Relaxed point defects in GeTi2O6 (Pbcn)

Each is one defect in a periodic cell, named by the atoms that it adds and removes. Nearby atoms may have rearranged, and its site needn't be the most stable one. Unless it was free, the lattice is the bulk crystal's, which may come from another functional.

One O vacancy (Ge16O95Ti32), relaxed in r2SCAN:
143
Lattice="0 10.8603 0 0 -16.2904 -9.7207 -13.4413 0 0" pbc="T T T"
O -9.955 -11.46 -9.398
O -1.013 -11.464 -9.351
O -10.192 -8.786 -9.384
O -9.98 -6.06 -9.37
O -1.062 -6.098 -9.386
O -10.277 -14.208 -9.307
O -5.733 -14.178 -9.347
O -1.202 -14.215 -9.271
O -5.563 -11.518 -9.276
O -1.177 -8.816 -9.272
O -5.723 -8.739 -9.34
O -5.564 -6.076 -9.274
Ti -11.151 -12.554 -8.63
Ti -8.912 -9.881 -8.585
Ti -11.291 -7.202 -8.571
Ti -8.945 -4.516 -8.568
Ge -6.724 -12.726 -8.507
Ti -2.242 -12.651 -8.451
Ge -0.014 -10.027 -8.507
Ge -6.716 -7.279 -8.501
Ti -2.158 -7.174 -8.459
Ti -4.505 -9.925 -8.429
Ti -4.511 -4.509 -8.432
Ge -13.193 -4.163 -8.338
O -12.445 -11.508 -7.672
O -7.914 -11.525 -7.747
O -12.273 -8.825 -7.741
O -7.729 -8.738 -7.657
O -7.907 -6.078 -7.737
O -7.745 -3.32 -7.664
O -3.484 -11.5 -7.64
O -3.257 -8.798 -7.637
O -12.413 -6.074 -7.642
O -3.486 -6.058 -7.64
O -3.262 -3.345 -7.64
O -9.98 -10.233 -6.959
O -10.259 -2.105 -6.965
O -1.004 -10.27 -6.916
O -10.185 -7.524 -6.938
O -5.726 -7.536 -6.915
O -9.999 -4.786 -6.933
O -1.007 -4.82 -6.893
O -5.729 -2.107 -6.919
O -1.143 -2.088 -6.863
O -5.564 -10.203 -6.846
O -1.172 -7.489 -6.839
O -5.562 -4.768 -6.844
Ti -8.938 -0.907 -6.156
Ti -11.236 -9.071 -6.147
Ge -6.715 -9 -6.072
Ti -8.951 -6.384 -6.145
Ge -0.005 -6.267 -6.093
Ge -6.721 -3.553 -6.081
Ge -0.005 -0.858 -6.078
Ti -2.225 -9.06 -6.025
Ti -4.498 -6.349 -6.021
Ti -2.198 -3.657 -6.025
Ti -11.114 -3.628 -5.978
Ti -4.508 -0.924 -5.996
O -12.272 -7.491 -5.305
O -7.896 -4.764 -5.31
O -12.268 -2.089 -5.326
O -7.908 0.649 -5.32
O -7.729 -7.546 -5.233
O -3.25 -7.503 -5.214
O -12.432 -4.821 -5.238
O -3.483 -4.789 -5.21
O -7.741 -2.101 -5.24
O -3.249 -2.065 -5.215
O -12.436 0.59 -5.232
O -3.479 0.643 -5.213
O -9.968 -6.077 -4.51
O -0.998 -6.043 -4.483
O -10.163 -3.355 -4.489
O -5.727 -3.315 -4.489
O -9.987 -0.65 -4.516
O -1.001 -0.617 -4.491
O -10.2 2.064 -4.506
O -5.718 2.101 -4.489
O -5.554 -6.089 -4.415
O -1.176 -3.376 -4.413
O -5.561 -0.657 -4.415
O -1.178 2.055 -4.418
Ti -8.851 -4.568 -3.686
Ge -0.009 -4.586 -3.65
Ti -11.268 -1.743 -3.676
Ti -8.939 0.917 -3.704
Ge -0.024 0.851 -3.653
Ge -6.692 3.539 -3.659
Ti -11.244 3.63 -3.719
Ti -4.511 -4.513 -3.587
Ge -6.724 -1.86 -3.649
Ti -2.212 -1.812 -3.578
Ti -4.491 0.914 -3.56
Ti -2.216 3.631 -3.573
O -12.265 -3.373 -2.89
O -7.907 -0.662 -2.876
O -12.281 2.055 -2.879
O -7.872 4.77 -2.891
O -3.253 -3.363 -2.788
O -7.725 -3.322 -2.801
O -12.455 -0.596 -2.792
O -3.48 -0.644 -2.781
O -7.731 2.112 -2.806
O -3.252 2.076 -2.781
O -12.432 4.822 -2.799
O -3.479 4.786 -2.783
O -10.207 -2.069 -2.089
O -5.727 -2.105 -2.057
O -9.977 0.644 -2.08
O -1.018 0.607 -2.063
O -5.726 3.322 -2.056
O -10.188 3.362 -2.072
O -1.002 6.038 -2.056
O -9.955 6.071 -2.084
O -1.172 -2.06 -1.993
O -5.562 0.66 -1.985
O -1.172 3.372 -1.98
O -5.556 6.094 -1.983
Ti -8.945 -0.918 -1.269
Ti -11.271 1.77 -1.276
Ti -8.924 4.491 -1.31
Ti -11.228 7.219 -1.291
Ge -0.035 -0.827 -1.173
Ge -6.719 1.866 -1.216
Ge -0.011 4.586 -1.217
Ge -6.709 7.309 -1.207
Ti -4.502 -0.927 -1.138
Ti -2.197 1.788 -1.12
Ti -4.521 4.525 -1.143
Ti -2.218 7.234 -1.14
O -12.278 8.805 -0.456
O -12.449 0.617 -0.389
O -3.486 0.64 -0.35
O -7.918 0.676 -0.444
O -7.744 3.322 -0.373
O -12.283 3.367 -0.429
O -3.263 3.362 -0.353
O -12.43 6.025 -0.369
O -7.885 6.098 -0.449
O -3.483 6.07 -0.352
O -7.733 8.759 -0.366
O -3.272 8.769 -0.36
